Relaxed point defects in Cd2Sn2SbAs3 (C2)

Each is one defect in a periodic cell, named by the atoms that it adds and removes. Nearby atoms may have rearranged, and its site needn't be the most stable one. Unless it was free, the lattice is the bulk crystal's, which may come from another functional.

One interstitial Cu atom (As36Cd24CuSb12Sn24, charge +1), relaxed in r2SCAN+rVV10:
97
Lattice="1.2251 9.3036 11.1506 -1.2251 9.3036 -11.1506 -13.6418 6.2024 0.0054" pbc="T T T"
As -2.634 10.77 -8.362
As -9.442 13.874 -8.367
Sn -4.686 12.266 -7.734
Sn -11.504 15.35 -7.723
As -6.719 10.769 -7.009
As -13.537 13.861 -6.993
Cd -1.853 9.313 -6.307
Cd -8.686 12.403 -6.313
Sb -4.007 7.703 -5.565
Sb -4.022 13.902 -5.575
Sb -10.858 17.007 -5.576
Sb -10.838 10.8 -5.542
Cd -6.18 9.299 -4.864
Cd -6.168 15.527 -4.853
Cd -13.011 12.405 -4.829
Cd -13.009 18.616 -4.828
As -8.154 13.911 -4.176
As -1.331 4.568 -4.129
As -8.129 7.656 -4.129
As -1.318 10.764 -4.143
Sn -3.362 6.069 -3.399
Sn -10.192 9.107 -3.418
Sn -3.349 12.264 -3.426
Sn -10.193 15.384 -3.405
As -5.39 10.751 -2.8
As -12.244 13.885 -2.783
As -5.426 16.98 -2.788
As -12.246 20.074 -2.771
Sn -7.433 12.275 -2.255
Sn -0.668 2.97 -2.151
Sn -7.475 6.045 -2.155
Sn -0.663 9.171 -2.155
Sn -0.667 15.361 -2.153
Sn -7.481 18.478 -2.174
As -9.507 10.828 -1.471
As -2.692 7.672 -1.421
As -2.7 13.852 -1.431
As -9.506 16.978 -1.431
Cd -4.655 3.104 -0.719
Cd -11.497 6.167 -0.742
Cd -4.649 9.32 -0.713
Cd -11.493 12.451 -0.704
Cd -4.624 15.534 -0.743
Cd -11.471 18.617 -0.715
Sb -6.794 7.688 -0.006
Sb -13.63 10.809 0.009
Sb -6.833 13.873 0.016
Sb -13.629 17.005 0.008
Sb -0.01 16.985 0.013
Sb -6.819 20.106 -0.007
Cu -8.311 11.729 0.532
Cd -2.157 6.208 0.734
Cd -9.041 9.144 0.707
Cd -2.132 12.422 0.735
Cd -8.989 15.55 0.746
Cd -2.169 18.597 0.734
Cd -8.981 21.703 0.734
As -4.117 4.563 1.437
As -11.014 7.62 1.445
As -4.079 10.758 1.445
As -4.139 16.957 1.44
As -10.941 13.893 1.46
As -10.939 20.068 1.45
Sn -6.155 6.054 2.163
Sn -13.006 9.175 2.177
Sn -6.069 12.264 2.232
Sn -12.99 15.385 2.183
Sn -6.164 18.476 2.159
Sn -12.974 21.562 2.178
As -1.385 7.666 2.794
As -8.238 10.798 2.78
As -1.391 13.872 2.802
As -8.216 16.991 2.804
Sn -3.429 9.158 3.433
Sn -3.438 15.376 3.423
Sn -10.278 18.478 3.437
Sn -10.315 12.293 3.451
As -5.47 7.664 4.128
As -12.325 10.765 4.162
As -5.476 13.901 4.19
As -12.312 16.98 4.162
Cd -0.64 6.213 4.861
Cd -7.441 9.254 4.853
Cd -0.637 12.413 4.863
Cd -7.47 15.522 4.853
Sb -2.788 10.794 5.594
Sb -9.615 13.913 5.604
Cd -4.948 12.397 6.328
Cd -11.79 15.512 6.313
As -0.101 7.663 7.024
As -6.934 10.769 6.987
Sn -2.131 9.163 7.757
Sn -8.965 12.26 7.751
As -4.186 13.871 8.373
As -11.036 16.965 8.383
As -1.466 10.767 9.735
As -8.285 13.859 9.728
